Relaxed structures from a DFT study of interstitial C inside the layer in free-standing monolayer 2H-MoTe2

They can include metastable forms and reference structures, such as a clean host or a free molecule. Learned potentials proposed many of the starting structures, and made any amorphous part.

A slab (CMo36Te72, charge +1, net moment 1 μB), relaxed in HSE06:
109
Lattice="21.0747 0 0 -10.5374 18.2512 0 0 0 20" pbc="T T F"
Te -5.161 17.175 8.118
Te 3.523 2 8.238
Te 7.033 2.002 8.222
Te 10.541 2.026 8.204
Te 14.035 2.032 8.211
Te 17.525 2.035 8.213
Te -0.095 2.083 8.165
Te -1.781 5.099 8.213
Te 1.737 5.071 8.185
Te 5.255 5.057 8.208
Te 8.774 5.063 8.216
Te 12.283 5.075 8.212
Te 15.787 5.081 8.208
Te -3.524 8.123 8.211
Te -0.002 8.113 8.208
Te 3.512 8.098 8.219
Te 7.027 8.104 8.213
Te 10.534 8.114 8.208
Te 14.04 8.119 8.212
Te -1.743 11.144 8.211
Te 1.769 11.146 8.212
Te 5.279 11.148 8.21
Te -5.265 11.151 8.204
Te 8.789 11.156 8.213
Te 12.296 11.164 8.216
Te -6.998 14.202 8.223
Te -3.478 14.169 8.218
Te 0.026 14.181 8.204
Te 3.526 14.189 8.212
Te 7.037 14.203 8.22
Te 10.542 14.214 8.208
Te -8.752 17.242 8.238
Te -1.716 17.221 8.218
Te 1.772 17.231 8.211
Te 5.267 17.239 8.209
Te 8.771 17.254 8.186
Mo 10.562 0.006 10
Mo 14.055 0.003 10
Mo 17.56 0.002 10
Mo 21.019 0.056 10
C 1.973 0.89 10
Mo 5.27 3.029 10
Mo 8.787 3.027 10
Mo 12.281 3.045 10
Mo 1.68 3.063 10
Mo 15.781 3.055 10
Mo 19.273 3.069 10
Mo -0.003 6.086 10
Mo 3.493 6.053 10
Mo 7.008 6.071 10
Mo 10.528 6.089 10
Mo 14.037 6.091 10
Mo 17.539 6.099 10
Mo -1.756 9.12 10
Mo 1.754 9.118 10
Mo 5.275 9.119 10
Mo 8.785 9.124 10
Mo 12.285 9.131 10
Mo 15.797 9.135 10
Mo -3.505 12.143 10
Mo -7.009 12.17 10
Mo 0.015 12.162 10
Mo 3.526 12.16 10
Mo 7.034 12.166 10
Mo 10.54 12.189 10
Mo -8.769 15.215 10
Mo -5.224 15.226 10
Mo -1.718 15.188 10
Mo 1.769 15.2 10
Mo 5.275 15.216 10
Mo 8.798 15.242 10
Mo -6.801 18.122 10
Mo -3.505 18.205 10
Te 3.523 2.001 11.762
Te 7.033 2.002 11.777
Te 10.541 2.027 11.796
Te 14.035 2.032 11.79
Te 17.525 2.035 11.788
Te -0.095 2.083 11.835
Te -1.781 5.1 11.788
Te 1.737 5.072 11.814
Te 5.255 5.057 11.792
Te 8.774 5.063 11.784
Te 12.282 5.075 11.788
Te 15.787 5.081 11.792
Te -3.524 8.123 11.789
Te -0.002 8.113 11.791
Te 3.512 8.098 11.78
Te 7.027 8.104 11.787
Te 10.534 8.114 11.792
Te 14.04 8.119 11.788
Te -1.743 11.144 11.789
Te 1.769 11.146 11.788
Te 5.279 11.148 11.79
Te -5.265 11.151 11.796
Te 8.789 11.156 11.787
Te 12.296 11.164 11.784
Te -6.998 14.201 11.777
Te -3.478 14.169 11.782
Te 0.026 14.181 11.797
Te 3.526 14.189 11.788
Te 7.037 14.203 11.781
Te 10.542 14.214 11.792
Te -8.752 17.242 11.763
Te -1.716 17.221 11.782
Te 1.772 17.231 11.789
Te 5.267 17.239 11.792
Te 8.771 17.254 11.815
Te -5.161 17.175 11.882

A slab (CMo36Te72), relaxed in HSE06:
109
Lattice="21.0747 0 0 -10.5374 18.2512 0 0 0 20" pbc="T T F"
Te -0.223 2 8.007
Te -5.166 17.2 8.116
Te 7.067 2.014 8.18
Te 10.549 2.026 8.195
Te 14.013 2.027 8.211
Te 17.471 2.037 8.22
Te -1.785 5.066 8.224
Te 5.318 5.1 8.174
Te 8.795 5.066 8.234
Te 12.288 5.082 8.213
Te 15.773 5.083 8.194
Te -3.513 8.111 8.228
Te 0.009 8.086 8.188
Te 3.525 8.106 8.198
Te 7.035 8.138 8.222
Te 10.54 8.129 8.204
Te 14.043 8.129 8.216
Te -1.743 11.136 8.214
Te 1.765 11.127 8.23
Te -5.265 11.159 8.202
Te 5.275 11.162 8.2
Te 8.79 11.177 8.218
Te 12.297 11.18 8.219
Te -7.003 14.227 8.239
Te -3.48 14.173 8.215
Te 0.016 14.178 8.199
Te 3.51 14.187 8.213
Te 7.013 14.204 8.216
Te 10.531 14.228 8.198
Te -1.728 17.232 8.237
Te 1.759 17.224 8.207
Te 5.237 17.234 8.198
Te 8.727 17.24 8.208
Te -8.782 17.272 8.25
Te 1.776 4.956 8.335
Te 3.542 2.09 8.354
Mo 10.573 0.016 10
Mo 17.5 0.004 10
Mo 20.958 0.134 10
C 1.963 0.84 10
Mo 1.31 2.74 10
Mo 8.807 2.997 10
Mo 12.273 3.046 10
Mo 19.275 2.995 10
Mo 5.452 3.137 10
Mo 15.738 3.074 10
Mo -0.052 6.102 10
Mo 3.642 6.113 10
Mo 7.03 6.102 10
Mo 10.551 6.109 10
Mo 14.046 6.095 10
Mo 17.519 6.063 10
Mo -5.275 9.146 10
Mo -1.723 9.111 10
Mo 1.752 9.074 10
Mo 8.801 9.148 10
Mo 12.284 9.144 10
Mo 5.26 9.157 10
Mo -3.508 12.145 10
Mo -7.006 12.179 10
Mo 0.004 12.166 10
Mo 3.532 12.162 9.999
Mo 7.019 12.178 9.999
Mo 10.543 12.216 10
Mo -5.206 15.245 10
Mo -1.723 15.179 10
Mo 1.752 15.197 10
Mo 5.255 15.223 9.999
Mo 8.777 15.217 10
Mo 12.271 15.239 10
Mo -6.807 18.103 10
Mo -3.524 18.245 10
Mo 3.502 18.243 10
Te 3.542 2.09 11.647
Te 1.776 4.956 11.665
Te 7.067 2.014 11.821
Te 10.549 2.026 11.805
Te 14.013 2.027 11.789
Te 17.471 2.037 11.78
Te -1.785 5.066 11.775
Te 5.318 5.101 11.826
Te 8.795 5.067 11.766
Te 12.288 5.082 11.786
Te 15.773 5.083 11.806
Te -3.513 8.11 11.771
Te 0.009 8.086 11.811
Te 3.525 8.107 11.801
Te 7.034 8.138 11.777
Te 10.54 8.129 11.796
Te 14.043 8.129 11.783
Te -1.743 11.136 11.786
Te 1.765 11.127 11.769
Te -5.265 11.158 11.798
Te 5.275 11.162 11.799
Te 8.79 11.177 11.782
Te 12.297 11.179 11.781
Te -7.003 14.227 11.762
Te -3.48 14.173 11.785
Te 0.016 14.178 11.801
Te 3.51 14.187 11.786
Te 7.013 14.204 11.783
Te 10.531 14.228 11.802
Te -1.728 17.232 11.763
Te 1.759 17.224 11.792
Te 5.237 17.234 11.801
Te 8.727 17.24 11.791
Te -8.782 17.271 11.751
Te -5.166 17.2 11.885
Te -0.224 2 11.993

A slab (CMo36Te72), relaxed in HSE06:
109
Lattice="21.0747 0 0 -10.5374 18.2512 0 0 0 20" pbc="T T F"
Te -0.028 2.044 8.234
Te 3.547 2.045 8.236
Te 7.039 2.014 8.216
Te 10.546 2.026 8.209
Te 14.048 2.026 8.21
Te 17.555 2.014 8.217
Te -1.748 5.083 8.216
Te 1.76 5.113 8.151
Te 5.268 5.083 8.215
Te 8.782 5.066 8.219
Te 12.297 5.069 8.213
Te 15.812 5.066 8.217
Te -3.512 8.114 8.21
Te 0.002 8.119 8.217
Te 3.517 8.119 8.219
Te 7.031 8.114 8.209
Te 10.542 8.109 8.212
Te 14.053 8.109 8.213
Te -5.263 11.147 8.209
Te 8.782 11.147 8.21
Te -1.75 11.153 8.212
Te 1.76 11.157 8.209
Te 5.27 11.153 8.211
Te 12.297 11.155 8.219
Te -7.006 14.19 8.216
Te -3.502 14.188 8.219
Te 0.008 14.191 8.208
Te 3.511 14.191 8.209
Te 7.021 14.188 8.22
Te 10.525 14.19 8.215
Te -8.778 17.199 8.236
Te -5.227 17.213 8.151
Te -1.744 17.232 8.219
Te 1.76 17.233 8.212
Te 5.263 17.232 8.218
Te 8.745 17.213 8.152
Mo 10.549 0.003 10
Mo 14.046 0.002 10
C 1.758 1.013 10
Mo 8.793 3.03 10
Mo 12.296 3.04 10
Mo 15.801 3.032 10
Mo 5.306 3.06 10
Mo 19.29 3.058 10
Mo 1.759 3.168 10
Mo -3.506 6.093 10
Mo 0.03 6.085 10
Mo 3.49 6.082 10
Mo 7.024 6.094 10
Mo 10.542 6.083 10
Mo 14.053 6.082 10
Mo -5.266 9.124 10
Mo -1.76 9.128 10
Mo 1.759 9.138 10
Mo 5.28 9.13 10
Mo 8.786 9.123 10
Mo 12.296 9.122 10
Mo -7.009 12.163 10
Mo -3.509 12.156 10
Mo 0.007 12.168 10
Mo 3.513 12.167 10
Mo 7.027 12.156 10
Mo 10.528 12.164 10
Mo -5.251 15.23 10
Mo -1.74 15.2 10
Mo 1.759 15.203 10
Mo 5.259 15.201 10
Mo 8.771 15.23 10
Mo 12.297 15.168 10
Mo -6.911 18.186 10
Mo -3.522 18.226 10
Mo 7.039 18.225 10
Mo 10.429 18.186 10
Te -0.027 2.044 11.766
Te 3.547 2.045 11.764
Te 7.039 2.014 11.784
Te 10.546 2.026 11.792
Te 14.048 2.026 11.791
Te 17.555 2.014 11.784
Te -1.748 5.083 11.783
Te 1.76 5.113 11.848
Te 5.268 5.083 11.785
Te 8.782 5.067 11.781
Te 12.297 5.069 11.787
Te 15.812 5.067 11.783
Te -3.511 8.114 11.79
Te 0.002 8.119 11.782
Te 3.517 8.119 11.781
Te 7.031 8.114 11.79
Te 10.542 8.109 11.788
Te 14.053 8.109 11.787
Te -5.263 11.147 11.791
Te 8.782 11.147 11.791
Te -1.75 11.153 11.788
Te 1.76 11.157 11.791
Te 5.27 11.153 11.79
Te 12.297 11.155 11.781
Te -7.006 14.19 11.784
Te -3.502 14.188 11.781
Te 0.008 14.191 11.792
Te 3.511 14.191 11.791
Te 7.021 14.188 11.781
Te 10.526 14.19 11.785
Te -8.778 17.199 11.764
Te -5.227 17.213 11.849
Te -1.744 17.232 11.781
Te 1.76 17.233 11.789
Te 5.263 17.232 11.783
Te 8.745 17.213 11.849

A slab (CMo36Te72, charge -1, net moment 1 μB), relaxed in HSE06:
109
Lattice="21.0747 0 0 -10.5374 18.2512 0 0 0 20" pbc="T T F"
Te -0.144 2.16 7.972
Te -5.185 17.188 8.125
Te 7.058 1.988 8.2
Te 10.553 2.018 8.201
Te 14.044 2.021 8.225
Te 17.522 2.046 8.219
Te -1.804 5.112 8.224
Te 5.257 5.072 8.2
Te 8.78 5.051 8.221
Te 12.282 5.071 8.216
Te 15.776 5.088 8.196
Te -3.519 8.129 8.215
Te -0.007 8.122 8.198
Te 3.504 8.131 8.19
Te 7.015 8.099 8.226
Te 10.529 8.116 8.213
Te 14.041 8.117 8.214
Te -5.252 11.14 8.201
Te -1.742 11.149 8.207
Te 1.757 11.147 8.218
Te 5.262 11.142 8.206
Te 8.769 11.155 8.222
Te 12.308 11.163 8.23
Te -6.948 14.164 8.159
Te -3.481 14.175 8.231
Te 0.02 14.182 8.198
Te 3.518 14.192 8.226
Te 6.984 14.169 8.162
Te 10.536 14.19 8.222
Te -1.719 17.221 8.223
Te 1.771 17.226 8.209
Te 5.272 17.228 8.194
Te 3.493 2.071 8.294
Te 1.747 5.081 8.258
Te -8.808 17.197 8.334
Te 8.833 17.257 8.322
Mo 10.57 0.004 10
Mo 17.491 0.034 10
Mo -0.009 0.473 10
C 1.975 0.905 10
Mo 1.431 2.979 10
Mo 5.366 3.046 10
Mo 8.806 3.006 10
Mo 12.283 3.038 10
Mo -1.761 3.056 10
Mo 15.783 3.083 10
Mo -0.049 6.129 10
Mo 7.018 6.057 10
Mo 10.53 6.086 10
Mo 14.04 6.088 10
Mo 17.506 6.107 10
Mo 3.558 6.15 10
Mo -5.273 9.132 10
Mo -1.745 9.133 10
Mo 1.747 9.112 10
Mo 5.242 9.127 10
Mo 8.772 9.122 10
Mo 12.291 9.122 10
Mo -3.499 12.134 10
Mo -6.968 12.174 10
Mo 0.004 12.17 10
Mo 3.518 12.153 10
Mo 6.99 12.17 10
Mo 10.534 12.158 10
Mo -8.661 15.044 10
Mo 8.684 15.089 10
Mo -5.241 15.22 10
Mo -1.71 15.188 10
Mo 1.75 15.202 10
Mo 5.286 15.214 10
Mo -6.802 18.143 10
Mo -3.503 18.204 10
Mo 3.523 18.223 10
Te 3.493 2.071 11.707
Te 1.747 5.081 11.742
Te -8.808 17.197 11.666
Te 8.833 17.257 11.678
Te 7.058 1.988 11.8
Te 10.553 2.018 11.799
Te 14.044 2.021 11.775
Te 17.522 2.046 11.781
Te -1.804 5.112 11.776
Te 5.257 5.072 11.8
Te 8.78 5.051 11.779
Te 12.282 5.071 11.784
Te 15.776 5.088 11.803
Te -3.519 8.129 11.785
Te -0.007 8.122 11.802
Te 3.503 8.131 11.81
Te 7.014 8.099 11.775
Te 10.529 8.116 11.787
Te 14.041 8.117 11.786
Te -5.252 11.14 11.799
Te -1.742 11.149 11.793
Te 1.757 11.147 11.781
Te 5.261 11.142 11.794
Te 8.769 11.155 11.779
Te 12.308 11.163 11.771
Te -6.947 14.164 11.841
Te -3.481 14.175 11.769
Te 0.02 14.182 11.802
Te 3.518 14.192 11.774
Te 6.984 14.169 11.838
Te 10.536 14.19 11.778
Te -1.719 17.221 11.777
Te 1.771 17.226 11.791
Te 5.272 17.229 11.806
Te -5.185 17.188 11.875
Te -0.144 2.16 12.028

A slab (CMo36Te72, charge -1, net moment 1 μB), relaxed in HSE06:
109
Lattice="21.0747 0 0 -10.5374 18.2512 0 0 0 20" pbc="T T F"
Te -1.757 5.111 8.149
Te -8.746 17.216 8.145
Te 0.033 2.046 8.23
Te 3.521 2.014 8.224
Te 7.028 2.028 8.211
Te 10.531 2.027 8.213
Te 14.037 2.016 8.214
Te 17.532 2.05 8.242
Te 1.749 5.084 8.22
Te 5.265 5.07 8.218
Te 8.778 5.071 8.217
Te 12.295 5.067 8.222
Te 15.81 5.083 8.22
Te -3.513 8.117 8.223
Te 0.002 8.119 8.221
Te 3.514 8.115 8.211
Te 7.024 8.111 8.216
Te 10.535 8.111 8.216
Te 14.046 8.116 8.214
Te 5.265 11.149 8.212
Te 12.295 11.149 8.214
Te -5.267 11.154 8.215
Te -1.755 11.158 8.213
Te 1.755 11.153 8.214
Te 8.777 11.156 8.221
Te -7.021 14.192 8.222
Te -3.507 14.193 8.215
Te -0.001 14.194 8.212
Te 3.509 14.191 8.222
Te 7.008 14.191 8.214
Te 10.551 14.193 8.222
Te -5.262 17.234 8.221
Te -1.757 17.236 8.214
Te 1.752 17.235 8.223
Te 5.236 17.219 8.154
Te 8.786 17.2 8.239
Mo 7.033 0.007 10
Mo 10.529 0.001 10
C 19.329 1.017 10
Mo 5.28 3.04 10
Mo 8.777 3.042 10
Mo 12.287 3.029 10
Mo 1.782 3.059 10
Mo 15.765 3.057 10
Mo -1.746 3.17 10
Mo -3.481 6.078 10
Mo -0.035 6.08 10
Mo 3.511 6.096 10
Mo 7.021 6.084 10
Mo 10.534 6.085 10
Mo 14.052 6.093 10
Mo -1.755 9.136 10
Mo 1.766 9.129 10
Mo 5.266 9.124 10
Mo 8.779 9.123 10
Mo 12.291 9.124 10
Mo 15.8 9.13 10
Mo -3.511 12.165 10
Mo 0.002 12.169 10
Mo 3.511 12.158 10
Mo 7.009 12.169 10
Mo 10.544 12.162 10
Mo 14.051 12.16 10
Mo -8.768 15.243 10
Mo -5.26 15.203 10
Mo -1.75 15.21 10
Mo 1.75 15.203 10
Mo 5.261 15.233 10
Mo 8.771 15.168 10
Mo -10.42 18.193 10
Mo -7.05 18.218 10
Mo 3.531 18.234 10
Mo 6.922 18.189 10
Te 0.033 2.046 11.771
Te 3.522 2.014 11.776
Te 7.028 2.028 11.789
Te 10.531 2.027 11.787
Te 14.037 2.016 11.787
Te 17.532 2.05 11.759
Te 1.749 5.084 11.78
Te 5.265 5.07 11.782
Te 8.778 5.071 11.783
Te 12.294 5.067 11.778
Te 15.81 5.083 11.781
Te -3.513 8.117 11.778
Te 0.002 8.119 11.779
Te 3.514 8.115 11.789
Te 7.024 8.111 11.785
Te 10.535 8.111 11.785
Te 14.046 8.116 11.787
Te 5.265 11.149 11.788
Te 12.295 11.15 11.787
Te -5.267 11.155 11.786
Te -1.755 11.158 11.787
Te 1.755 11.153 11.786
Te 8.777 11.156 11.779
Te -7.021 14.192 11.778
Te -3.507 14.193 11.785
Te -0.001 14.194 11.788
Te 3.509 14.191 11.779
Te 7.008 14.191 11.787
Te 10.551 14.193 11.779
Te -5.262 17.234 11.778
Te -1.757 17.236 11.786
Te 1.752 17.235 11.777
Te 5.236 17.218 11.846
Te 8.786 17.2 11.761
Te -1.756 5.111 11.852
Te -8.746 17.216 11.855

A slab (CMo36Te72, charge -2), relaxed in HSE06:
109
Lattice="21.0747 0 0 -10.5374 18.2512 0 0 0 20" pbc="T T F"
Te -0.183 2.131 7.931
Te -5.223 17.208 8.129
Te 7.052 2.002 8.188
Te 10.55 2.016 8.198
Te 14.041 2.012 8.224
Te 17.52 2.028 8.231
Te -1.78 5.103 8.229
Te 5.306 5.096 8.181
Te 8.791 5.053 8.234
Te 12.295 5.064 8.219
Te 15.789 5.077 8.193
Te -3.505 8.124 8.226
Te 0.006 8.121 8.183
Te 3.517 8.134 8.187
Te 7.02 8.124 8.227
Te 10.537 8.109 8.207
Te 14.053 8.11 8.218
Te -5.254 11.146 8.198
Te 1.757 11.144 8.23
Te 8.766 11.148 8.226
Te 12.311 11.149 8.234
Te -1.744 11.153 8.209
Te 5.259 11.156 8.194
Te 10.531 14.145 8.181
Te -6.992 14.182 8.188
Te -3.503 14.184 8.232
Te 0.008 14.189 8.198
Te 3.518 14.195 8.229
Te 7.005 14.176 8.188
Te -1.744 17.232 8.232
Te 1.761 17.224 8.21
Te 5.261 17.223 8.183
Te 3.512 2.114 8.333
Te 1.786 5.039 8.32
Te -8.86 17.19 8.333
Te 8.819 17.222 8.318
Mo 10.564 0.007 10
Mo -0.059 0.436 10
C 1.905 0.922 10
Mo 1.346 2.868 10
Mo 8.804 2.987 10
Mo 12.281 3.028 10
Mo 19.315 3.044 10
Mo 5.43 3.128 9.999
Mo 15.772 3.076 10
Mo 7.028 6.087 10
Mo 10.55 6.089 10
Mo 14.058 6.078 10
Mo 17.515 6.09 10
Mo -0.047 6.157 10
Mo 3.647 6.166 10
Mo -5.266 9.141 10
Mo -1.722 9.136 10
Mo 1.749 9.098 10
Mo 8.789 9.119 10
Mo 12.293 9.107 10
Mo 5.242 9.162 10
Mo -3.507 12.138 10
Mo -6.969 12.172 10
Mo -0.004 12.18 10
Mo 3.527 12.157 10
Mo 6.979 12.167 10
Mo 10.533 12.158 10
Mo 8.775 15.047 10
Mo 12.296 15.023 9.999
Mo -5.26 15.236 9.999
Mo -1.728 15.191 10
Mo 1.742 15.202 10
Mo 5.285 15.226 10
Mo -6.851 18.146 10
Mo -3.534 18.228 9.999
Mo 3.519 18.214 10
Mo 6.937 18.249 10
Te 3.513 2.114 11.666
Te 1.786 5.039 11.68
Te -8.86 17.189 11.667
Te 8.819 17.221 11.682
Te 7.052 2.002 11.811
Te 10.55 2.016 11.801
Te 14.04 2.012 11.776
Te 17.519 2.028 11.769
Te -1.78 5.103 11.771
Te 5.306 5.095 11.818
Te 8.791 5.052 11.766
Te 12.295 5.064 11.781
Te 15.789 5.077 11.806
Te -3.505 8.124 11.774
Te 0.006 8.121 11.817
Te 3.517 8.134 11.812
Te 7.02 8.124 11.773
Te 10.537 8.109 11.793
Te 14.053 8.11 11.782
Te -5.254 11.146 11.801
Te 1.757 11.145 11.77
Te 8.766 11.148 11.773
Te 12.311 11.149 11.765
Te -1.745 11.153 11.79
Te 5.26 11.156 11.805
Te 10.532 14.145 11.818
Te -6.992 14.182 11.811
Te -3.503 14.184 11.767
Te 0.008 14.189 11.801
Te 3.518 14.195 11.771
Te 7.006 14.176 11.811
Te -1.744 17.232 11.767
Te 1.761 17.224 11.789
Te 5.261 17.223 11.816
Te -5.223 17.208 11.87
Te -0.183 2.131 12.069

A slab (CMo36Te72, charge +2), relaxed in rev-vdW-DF2:
109
Lattice="21.2289 0 0 -10.6145 18.3848 0 0 0 20" pbc="T T F"
Te -0.127 2.117 8.079
Te -5.173 17.285 8.077
Te 3.55 1.998 8.217
Te 7.091 2.007 8.197
Te 10.616 2.043 8.179
Te 14.129 2.053 8.189
Te 17.633 2.074 8.186
Te -1.825 5.142 8.186
Te 1.73 5.07 8.198
Te 5.286 5.077 8.181
Te 8.832 5.099 8.192
Te 12.36 5.118 8.186
Te 15.879 5.131 8.176
Te 3.532 8.142 8.195
Te -3.56 8.186 8.189
Te -0.009 8.161 8.182
Te 7.075 8.157 8.19
Te 10.603 8.177 8.182
Te 14.131 8.185 8.186
Te -5.307 11.233 8.178
Te -1.753 11.219 8.187
Te 1.786 11.217 8.192
Te 5.325 11.225 8.19
Te 8.857 11.243 8.19
Te 12.384 11.249 8.191
Te -7.038 14.303 8.196
Te -3.494 14.264 8.195
Te 0.034 14.279 8.179
Te 3.562 14.293 8.192
Te 7.099 14.319 8.196
Te 10.63 14.33 8.18
Te -1.717 17.342 8.195
Te -8.801 17.374 8.217
Te 1.791 17.357 8.187
Te 5.312 17.376 8.182
Te 8.859 17.415 8.198
Mo 10.647 0.008 10
Mo 14.163 0.006 10
Mo 17.677 0.041 10
Mo -0.009 0.198 10
C 2.081 0.844 10
Mo 1.593 2.974 10
Mo 5.307 3.032 10
Mo 8.847 3.048 10
Mo 12.362 3.075 10
Mo 15.884 3.101 10
Mo 19.427 3.084 10
Mo -0.042 6.12 10
Mo 3.519 6.077 10
Mo 7.05 6.104 10
Mo 10.595 6.138 10
Mo 14.126 6.143 10
Mo 17.64 6.142 10
Mo -1.769 9.18 10
Mo 1.762 9.165 10.001
Mo 5.308 9.173 10
Mo 8.844 9.193 10
Mo 12.365 9.203 10
Mo 15.901 9.205 10
Mo -3.53 12.224 10
Mo 0.017 12.244 10.001
Mo 3.559 12.244 10.001
Mo -7.062 12.262 10
Mo 7.094 12.265 10
Mo 10.622 12.291 10
Mo -8.818 15.335 10
Mo -5.255 15.335 10
Mo -1.724 15.294 10
Mo 1.788 15.312 10
Mo 5.328 15.34 10
Mo 8.882 15.362 10
Mo -6.797 18.223 10
Mo -3.526 18.331 10
Te 3.551 1.998 11.783
Te 7.091 2.007 11.804
Te 10.616 2.043 11.822
Te 14.129 2.053 11.811
Te 17.633 2.074 11.815
Te -1.826 5.142 11.815
Te 1.73 5.07 11.803
Te 5.287 5.077 11.82
Te 8.832 5.099 11.809
Te 12.36 5.118 11.814
Te 15.879 5.131 11.825
Te 3.532 8.142 11.805
Te -3.56 8.186 11.811
Te -0.009 8.161 11.819
Te 7.075 8.156 11.81
Te 10.603 8.177 11.818
Te 14.131 8.185 11.814
Te -5.307 11.233 11.822
Te -1.753 11.219 11.814
Te 1.786 11.217 11.809
Te 5.325 11.225 11.811
Te 8.857 11.243 11.81
Te 12.384 11.249 11.809
Te -7.038 14.303 11.804
Te -3.494 14.264 11.805
Te 0.034 14.279 11.821
Te 3.562 14.293 11.809
Te 7.099 14.319 11.805
Te 10.631 14.331 11.82
Te -1.717 17.342 11.805
Te -8.801 17.374 11.783
Te 1.791 17.357 11.814
Te 5.312 17.376 11.819
Te 8.859 17.415 11.802
Te -0.127 2.117 11.922
Te -5.174 17.285 11.923

A slab (CMo36Te72, charge +1, net moment 1 μB), relaxed in rev-vdW-DF2:
109
Lattice="21.2289 0 0 -10.6145 18.3848 0 0 0 20" pbc="T T F"
Te -0.099 2.1 8.139
Te -5.211 17.308 8.097
Te 3.553 2.023 8.207
Te 7.085 2.017 8.197
Te 10.616 2.042 8.181
Te 14.137 2.048 8.187
Te 17.652 2.051 8.188
Te -1.796 5.136 8.188
Te 1.745 5.101 8.165
Te 5.293 5.092 8.186
Te 8.837 5.101 8.192
Te 12.371 5.113 8.187
Te 15.901 5.119 8.183
Te -3.551 8.182 8.187
Te -0.004 8.172 8.184
Te 3.535 8.153 8.197
Te 7.077 8.163 8.188
Te 10.61 8.174 8.184
Te 14.141 8.179 8.187
Te -5.306 11.234 8.18
Te -1.758 11.227 8.187
Te 1.78 11.226 8.188
Te 5.317 11.229 8.187
Te 8.853 11.239 8.188
Te 12.385 11.245 8.191
Te -7.05 14.305 8.197
Te -3.509 14.277 8.194
Te 0.022 14.286 8.181
Te 3.551 14.294 8.188
Te 7.091 14.311 8.197
Te 10.62 14.319 8.186
Te -1.735 17.35 8.194
Te -8.82 17.361 8.208
Te 1.781 17.358 8.187
Te 5.304 17.367 8.184
Te 8.838 17.387 8.164
Mo 10.636 0.006 9.999
Mo 14.156 0.004 9.998
Mo 17.686 0.005 9.999
Mo 21.177 0.058 10
C 1.974 0.902 10.002
Mo 5.312 3.05 10
Mo 1.693 3.079 10.001
Mo 8.849 3.051 9.999
Mo 12.37 3.07 9.998
Mo 15.896 3.08 9.999
Mo 19.413 3.091 10
Mo -0.007 6.13 9.999
Mo 3.513 6.09 9.999
Mo 7.06 6.117 9.999
Mo 10.605 6.133 9.998
Mo 14.138 6.137 9.998
Mo 17.664 6.142 9.999
Mo -1.771 9.188 9.998
Mo 1.764 9.183 9.998
Mo 5.312 9.183 9.998
Mo 8.846 9.192 9.998
Mo 12.374 9.198 9.998
Mo 15.91 9.201 9.998
Mo -3.533 12.235 9.999
Mo 3.55 12.25 9.998
Mo -7.063 12.26 9.999
Mo 0.012 12.25 9.998
Mo 7.087 12.257 9.998
Mo 10.616 12.276 9.998
Mo -8.83 15.324 10
Mo -5.269 15.342 10
Mo -1.737 15.302 9.999
Mo 1.78 15.313 9.998
Mo 5.313 15.33 9.998
Mo 8.866 15.361 9.999
Mo -6.861 18.26 10.001
Mo -3.537 18.341 10
Te 3.553 2.023 11.793
Te 7.086 2.017 11.802
Te 10.617 2.042 11.817
Te 14.137 2.048 11.81
Te 17.651 2.051 11.81
Te -1.796 5.137 11.81
Te 1.745 5.103 11.835
Te 5.294 5.093 11.812
Te 8.838 5.101 11.805
Te 12.371 5.113 11.81
Te 15.9 5.119 11.813
Te -3.551 8.182 11.81
Te -0.004 8.173 11.813
Te 3.536 8.154 11.8
Te 7.077 8.163 11.809
Te 10.61 8.174 11.812
Te 14.141 8.179 11.81
Te -5.306 11.233 11.816
Te -1.758 11.227 11.81
Te 1.78 11.227 11.809
Te 5.317 11.229 11.809
Te 8.852 11.238 11.808
Te 12.385 11.245 11.805
Te -7.05 14.304 11.802
Te -3.508 14.276 11.803
Te 0.023 14.286 11.816
Te 3.551 14.294 11.808
Te 7.09 14.31 11.8
Te 10.62 14.318 11.812
Te -1.734 17.349 11.804
Te -8.821 17.361 11.793
Te 1.782 17.358 11.81
Te 5.303 17.366 11.813
Te 8.837 17.386 11.835
Te -0.099 2.1 11.862
Te -5.21 17.307 11.903
